Relaxed structures: Fm-3m GeTe(100) on P-31m CdAs2O6(10-12)

5 cells of GeTe(100) on 2 of CdAs2O6(10-12), with [031] along [1-210]; the film is strained by +3.2% and +3.1% in the plane and −0.1% along its normal. The learned potential PET-MAD placed the film on the substrate, for up to three pairs of terminations. DFT then relaxed up to 6 Å on each side of the interface, with the rest of the substrate held and the rest of the film rigid, and the same atoms of each slab alone.

The interface (36 As, 18 Cd, 40 Ge, 108 O and 40 Te atoms), relaxed in r2SCAN+rVV10:
242
Lattice="9.6884 0 0 0 9.7049 0 0 0 56" pbc="T T F"
O 4.348 2.296 7.021
O 9.192 2.296 7.021
O 0.499 5.214 7.013
O 5.343 5.214 7.013
As 0.313 3.595 7.705
As 5.157 3.595 7.705
O 3.324 6.841 7.731
O 8.168 6.841 7.731
Cd 4.793 0.381 8.054
Cd 9.638 0.381 8.054
O 0.885 7.805 8.215
O 5.729 7.805 8.215
O 1.753 3.002 8.252
O 6.597 3.002 8.252
As 4.802 6.199 8.52
As 9.646 6.199 8.52
O 4.262 4.431 8.99
O 9.106 4.431 8.99
O 2.994 9.188 9.057
O 7.839 9.188 9.057
As 2.412 7.415 9.185
As 7.256 7.415 9.185
O 1.482 5.883 9.508
O 6.327 5.883 9.508
O 0.923 0.786 9.975
O 5.767 0.786 9.975
O 3.921 6.787 10.043
O 8.766 6.787 10.043
Cd 2.414 3.832 10.134
Cd 7.259 3.832 10.134
O 3.363 1.659 10.478
O 8.207 1.659 10.478
As 2.439 0.091 10.726
As 7.283 0.091 10.726
O 1.811 8.102 10.818
O 6.655 8.102 10.818
O 0.616 3.014 11.303
O 5.46 3.014 11.303
As 0.011 1.291 11.476
As 4.855 1.291 11.476
O 3.948 9.41 11.697
O 8.792 9.41 11.697
O 3.337 4.391 12.076
O 8.181 4.391 12.076
Cd 0.005 7.334 12.092
Cd 4.849 7.334 12.092
O 1.532 0.62 12.246
O 6.376 0.62 12.246
O 0.91 5.279 12.594
O 5.754 5.279 12.594
As 0 3.71 12.865
As 4.844 3.71 12.865
O 4.242 1.986 13.046
O 9.086 1.986 13.046
O 3.025 6.642 13.386
O 7.869 6.642 13.386
As 2.422 4.919 13.567
As 7.266 4.919 13.567
O 1.512 3.349 13.838
O 6.356 3.349 13.838
O 0.91 8.004 14.178
O 5.754 8.004 14.178
Cd 2.422 1.275 14.27
Cd 7.266 1.275 14.27
O 3.934 4.251 14.363
O 8.778 4.251 14.363
O 3.332 8.906 14.702
O 8.176 8.906 14.702
As 2.422 7.337 14.973
As 7.266 7.337 14.973
O 1.82 5.613 15.155
O 6.664 5.613 15.155
O 0.602 0.564 15.494
O 5.447 0.564 15.494
As 0 8.546 15.676
As 4.844 8.546 15.676
O 3.934 6.976 15.947
O 8.778 6.976 15.947
O 3.332 1.926 16.286
O 8.176 1.926 16.286
Cd 0 4.902 16.378
Cd 4.844 4.902 16.378
O 1.512 7.878 16.471
O 6.356 7.878 16.471
O 0.91 2.828 16.81
O 5.754 2.828 16.81
As 0 1.258 17.081
As 4.844 1.258 17.081
O 4.242 9.24 17.263
O 9.086 9.24 17.263
O 3.025 4.191 17.602
O 7.869 4.191 17.602
As 2.422 2.467 17.784
As 7.266 2.467 17.784
O 1.512 0.898 18.055
O 6.356 0.898 18.055
O 0.91 5.553 18.394
O 5.754 5.553 18.394
Cd 2.422 8.529 18.487
Cd 7.266 8.529 18.487
O 3.934 1.8 18.579
O 8.778 1.8 18.579
O 3.332 6.455 18.919
O 8.176 6.455 18.919
As 2.422 4.886 19.189
As 7.266 4.886 19.189
O 1.82 3.162 19.371
O 6.664 3.162 19.371
O 0.602 7.818 19.71
O 5.447 7.818 19.71
As 0 6.095 19.892
As 4.844 6.095 19.892
O 3.934 4.525 20.163
O 8.778 4.525 20.163
O 3.321 9.172 20.538
O 8.19 9.188 20.488
Cd 9.683 2.439 20.587
Cd 4.811 2.451 20.587
O 1.518 5.429 20.691
O 6.349 5.416 20.675
O 5.741 0.384 21.016
O 0.911 0.364 21.057
As 0.009 8.505 21.314
As 4.842 8.518 21.29
O 4.246 6.793 21.468
O 9.068 6.796 21.47
O 7.843 1.755 21.803
O 3.037 1.718 21.862
As 7.269 0.032 21.955
As 2.406 0.01 22.059
O 1.507 8.124 22.305
O 6.354 8.157 22.261
O 0.886 3.022 22.595
O 5.714 3.063 22.575
Cd 7.258 6.058 22.623
Cd 2.55 6.086 22.736
O 3.932 8.997 22.818
O 8.75 9.073 22.792
O 8.188 3.993 23.114
O 3.305 3.984 23.159
As 7.236 2.454 23.405
As 2.388 2.403 23.457
O 6.676 0.688 23.575
O 1.87 0.669 23.655
O 0.631 5.381 23.699
O 5.388 5.388 23.72
As 9.684 3.544 24.09
As 4.844 3.64 24.102
O 8.718 2.058 24.406
O 3.9 2.114 24.456
O 8.097 6.943 24.597
Cd 4.686 0.12 24.722
O 1.474 3.005 24.909
O 6.34 2.992 24.863
As 9.471 6.106 25.022
O 3.377 6.778 25.031
Cd 8.308 9.316 25.056
As 5.029 6.1 25.356
O 9.107 4.52 25.615
O 4.409 4.433 25.69
O 0.768 7.207 25.822
O 6.176 9.011 25.934
Ge 2.475 7.306 26.632
Ge 6.194 9.23 27.694
Te 8.824 9.449 27.864
Te 4.003 1.017 28.056
Ge 0.504 2.284 28.248
Te 2.014 4.87 28.153
Te 7.678 3.323 28.262
Ge 4.592 3.785 28.291
Ge 8.322 5.976 28.383
Te 5.644 6.76 28.501
Te 0.95 2.091 31.046
Ge 1.752 5.236 30.997
Ge 3.609 1.147 31.13
Ge 7.436 3.074 31.093
Te 8.738 6.053 31.125
Te 4.802 3.987 31.159
Te 2.848 7.957 31.203
Te 6.736 0.182 31.267
Ge 5.486 7.144 31.291
Ge 9.387 9.01 31.342
Ge 6.694 0.203 34.202
Te 3.787 1.173 34.202
Ge 0.88 2.144 34.202
Te 7.662 3.115 34.202
Ge 4.756 4.085 34.202
Te 1.849 5.056 34.202
Ge 8.631 6.026 34.202
Te 5.725 6.997 34.202
Ge 2.818 7.967 34.202
Te 9.6 8.938 34.202
Te 6.694 0.203 37.17
Ge 3.787 1.173 37.17
Te 0.88 2.144 37.17
Ge 7.662 3.115 37.17
Te 4.756 4.085 37.17
Ge 1.849 5.056 37.17
Te 8.631 6.026 37.17
Ge 5.725 6.997 37.17
Te 2.818 7.967 37.17
Ge 9.6 8.938 37.17
Ge 6.694 0.203 40.139
Te 3.787 1.173 40.139
Ge 0.88 2.144 40.139
Te 7.662 3.115 40.139
Ge 4.756 4.085 40.139
Te 1.849 5.056 40.139
Ge 8.631 6.026 40.139
Te 5.725 6.997 40.139
Ge 2.818 7.967 40.139
Te 9.6 8.938 40.139
Te 6.694 0.203 43.107
Ge 3.787 1.173 43.107
Te 0.88 2.144 43.107
Ge 7.662 3.115 43.107
Te 4.756 4.085 43.107
Ge 1.849 5.056 43.107
Te 8.631 6.026 43.107
Ge 5.725 6.997 43.107
Te 2.818 7.967 43.107
Ge 9.6 8.938 43.107
Te 3.857 1.018 46.257
Te 7.732 2.959 46.257
Te 1.919 4.9 46.257
Te 5.795 6.841 46.257
Te 9.67 8.782 46.257
Ge 6.646 0.314 46.355
Ge 0.833 2.255 46.355
Ge 4.708 4.196 46.355
Ge 8.584 6.137 46.355
Ge 2.771 8.078 46.355
Ge 3.726 1.329 49.007
Ge 7.601 3.27 49.007
Ge 1.788 5.211 49.007
Ge 5.663 7.152 49.007
Ge 9.539 9.093 49.007
Te 6.769 0.033 49.151
Te 0.956 1.974 49.151
Te 4.832 3.915 49.151
Te 8.707 5.856 49.151
Te 2.894 7.797 49.151

The strained slab of Fm-3m GeTe(100) alone (40 Ge and 40 Te atoms), relaxed in r2SCAN+rVV10:
80
Lattice="9.6884 0 0 0 9.7049 0 0 0 34.56" pbc="T T F"
Te 3.836 1.249 6.792
Te 7.711 3.189 6.792
Te 1.899 5.13 6.792
Te 5.775 7.071 6.792
Te 9.65 9.012 6.792
Ge 6.591 0.594 6.967
Ge 0.778 2.535 6.967
Ge 4.654 4.476 6.967
Ge 8.53 6.416 6.967
Ge 2.717 8.357 6.967
Ge 3.706 1.514 9.608
Ge 7.581 3.455 9.608
Ge 1.768 5.396 9.608
Ge 5.644 7.337 9.608
Ge 9.519 9.278 9.608
Te 6.741 0.294 9.721
Te 0.928 2.235 9.721
Te 4.803 4.176 9.721
Te 8.679 6.117 9.721
Te 2.866 8.058 9.721
Ge 6.672 0.427 12.829
Te 3.766 1.397 12.829
Ge 0.859 2.368 12.829
Te 7.641 3.338 12.829
Ge 4.735 4.309 12.829
Te 1.828 5.279 12.829
Ge 8.61 6.25 12.829
Te 5.704 7.22 12.829
Ge 2.797 8.191 12.829
Te 9.579 9.161 12.829
Te 6.672 0.427 15.797
Ge 3.766 1.397 15.797
Te 0.859 2.368 15.797
Ge 7.641 3.338 15.797
Te 4.735 4.309 15.797
Ge 1.828 5.279 15.797
Te 8.61 6.25 15.797
Ge 5.704 7.22 15.797
Te 2.797 8.191 15.797
Ge 9.579 9.161 15.797
Ge 6.672 0.427 18.766
Te 3.766 1.397 18.766
Ge 0.859 2.368 18.766
Te 7.641 3.338 18.766
Ge 4.735 4.309 18.766
Te 1.828 5.279 18.766
Ge 8.61 6.25 18.766
Te 5.704 7.22 18.766
Ge 2.797 8.191 18.766
Te 9.579 9.161 18.766
Te 6.672 0.427 21.734
Ge 3.766 1.397 21.734
Te 0.859 2.368 21.734
Ge 7.641 3.338 21.734
Te 4.735 4.309 21.734
Ge 1.828 5.279 21.734
Te 8.61 6.25 21.734
Ge 5.704 7.22 21.734
Te 2.797 8.191 21.734
Ge 9.579 9.161 21.734
Te 3.836 1.242 24.884
Te 7.711 3.183 24.884
Te 1.898 5.124 24.884
Te 5.773 7.065 24.884
Te 9.649 9.006 24.884
Ge 6.625 0.538 24.982
Ge 0.812 2.479 24.982
Ge 4.687 4.42 24.982
Ge 8.563 6.361 24.982
Ge 2.75 8.302 24.982
Ge 3.704 1.553 27.634
Ge 7.58 3.494 27.634
Ge 1.767 5.435 27.634
Ge 5.642 7.376 27.634
Ge 9.517 9.317 27.634
Te 6.748 0.257 27.779
Te 0.935 2.198 27.779
Te 4.81 4.139 27.779
Te 8.686 6.08 27.779
Te 2.873 8.021 27.779
